Relaxed structures from a DFT study of N on O's site in amorphous InGaZnO4

They can include metastable forms and reference structures, such as a clean host or a free molecule. Learned potentials proposed many of the starting structures, and made any amorphous part.

A periodic cell (Ga24In24NO95Zn24, charge -1), relaxed in HSE06:
168
Lattice="12.9211 0 0 0 12.9211 0 0 0 12.9211" pbc="T T T"
Zn 11.891 5.255 0.147
O 3.604 12.345 0.058
Ga 8.885 6.857 0.203
O 9.142 11.487 0.208
O 8.306 3.611 0.259
In 3.712 4.733 0.463
O 2.864 6.771 0.462
Ga 10.058 0.066 0.589
O 5.955 7.9 0.636
Ga 4.114 8.201 0.812
O 1.264 11.272 0.856
O 11.442 9.724 1.029
O 6.442 1.476 1.108
O 5.799 4.899 1.07
O 3.483 2.481 1.316
In 7.379 9.714 1.295
O 9.663 1.642 1.425
O 0.56 2.595 1.448
In 12.11 7.852 1.516
Ga 12.526 11.069 1.522
Ga 7.948 2.388 1.621
O 0.005 5.938 1.574
O 11.536 12.648 1.616
O 3.697 9.742 1.679
O 8.132 6.51 1.868
In 11.502 2.696 2.044
Ga 6.225 6.472 2.014
In 2.944 11.599 2.033
Ga 2.03 3.19 2.323
Zn 1.703 6.54 2.332
Zn 4.938 1.571 2.392
O 2.854 4.867 2.384
O 4.474 7.31 2.571
O 0.933 8.464 2.623
O 10.808 4.46 2.758
O 8.737 9.863 2.932
O 6.084 10.028 2.89
O 3.776 0.145 3.141
Zn 9.367 5.664 3.187
O 10.762 7.316 3.182
O 8.072 2.712 3.374
O 12.584 10.971 3.382
Zn 12.192 5.461 3.658
In 4.183 9.181 3.675
O 5.069 2.89 3.781
In 11.34 12.596 3.841
O 11.599 1.765 3.936
Zn 4.019 5.941 3.947
O 6.138 5.921 3.898
Ga 9.779 8.666 3.898
Ga 0.86 9.707 3.974
O 2.516 10.63 3.999
O 9.218 0.119 4.073
O 1.946 2.739 4.087
O 1.004 6.068 4.187
Ga 7.203 9.711 4.287
Zn 9.62 2.087 4.371
In 6.806 3.905 4.439
O 8.125 8.18 4.726
Ga 3.615 3.032 4.883
N 8.57 5.197 4.951
In 2.95 12.743 5.009
O 0.937 0.238 5.147
O 3.297 7.658 5.064
Ga 7.406 6.617 5.205
Ga 7.882 12.712 5.232
In 0.254 2.45 5.345
O 10.597 9.462 5.342
O 12.008 4.302 5.442
Ga 1.522 7.237 5.43
O 5.451 9.424 5.36
O 6.132 0.14 5.503
O 3.812 4.757 5.466
O 0.538 8.804 5.608
O 7.762 10.861 5.637
O 11.3 12.303 5.882
O 3.601 1.603 6.066
O 9.606 2.626 6.208
O 6.334 3.427 6.383
In 10.039 4.689 6.398
Zn 4.675 7.923 6.514
In 9.8 11.039 6.461
In 5.621 11.178 6.646
O 3.576 11.63 6.623
Ga 12.911 12.632 6.66
O 6.446 6.893 6.785
In 11.73 8.513 6.895
In 5.67 1.593 6.997
O 1.555 3.568 6.958
Zn 0.017 4.918 7.038
O 10.538 6.82 7.034
O 8.655 12.8 6.982
O 1.227 6.458 7.129
O 0.033 1.455 7.25
In 2.975 5.106 7.286
Zn 6.675 4.988 7.445
Ga 9.111 1.572 7.558
Zn 2.311 10.784 7.722
O 0.483 11.216 7.676
Zn 2.373 1.976 7.763
O 3.795 6.916 7.958
O 10.711 10.089 8.043
O 8.577 5.075 8.14
O 5.618 9.703 8.127
O 11.489 4.298 8.19
O 5.769 12.648 8.229
Zn 6.711 8.139 8.348
O 4.351 2.07 8.545
Ga 9.427 6.7 8.532
O 7.588 1.952 8.565
Zn 12.034 2.397 8.606
Zn 1.76 7.732 8.678
O 2.817 9.347 8.829
O 10.351 1.439 8.874
O 12.77 8.381 8.905
O 8.48 8.233 8.959
O 2.151 0.523 9.113
O 5.827 4.978 9.124
Zn 7.361 0.089 9.274
O 3.053 4.408 9.274
In 12.413 10.419 9.428
Zn 9.427 9.813 9.511
In 4.198 0.201 9.567
Zn 8.054 3.683 9.576
Ga 4.462 9.59 9.589
In 4.394 6.316 9.905
O 8.93 11.803 9.934
Ga 11.27 4.642 10.036
O 10.471 6.375 9.964
O 11.977 12.469 9.964
In 4.83 3.403 10.071
Ga 10.294 0.186 10.175
O 5.509 8.11 10.21
Ga 0.829 0.011 10.294
O 12.777 3.159 10.264
O 2.254 6.695 10.408
In 1.438 4.613 10.524
O 4.165 11.203 10.493
O 9.745 3.723 10.595
O 1.138 11.118 10.563
O 10.886 9.557 10.813
In 11.801 7.609 10.92
O 6.743 3.24 11.119
O 6.584 12.917 11.123
O 4.383 1.616 11.225
O 12.578 5.56 11.153
O 4.76 5.022 11.587
Zn 7.913 11.609 11.676
O 9.989 0.995 11.83
Zn 6.741 8.07 11.75
O 1.021 0.906 11.871
O 7.657 6.207 11.887
Ga 1.976 7.606 11.984
O 3.306 8.928 12.019
Zn 6.252 1.608 12.114
In 2.405 10.767 12.065
Zn 5.238 11.713 12.123
Ga 9.729 2.879 12.203
O 2.146 3.659 12.213
Zn 0.188 2.629 12.274
O 0.32 8.204 12.292
Ga 6.752 4.679 12.364
O 6.558 10.401 12.42
In 2.844 1.485 12.58
Zn 10.125 9.828 12.6
O 8.537 8.661 12.746
O 11.373 3.375 12.907
O 10.707 6.856 12.918
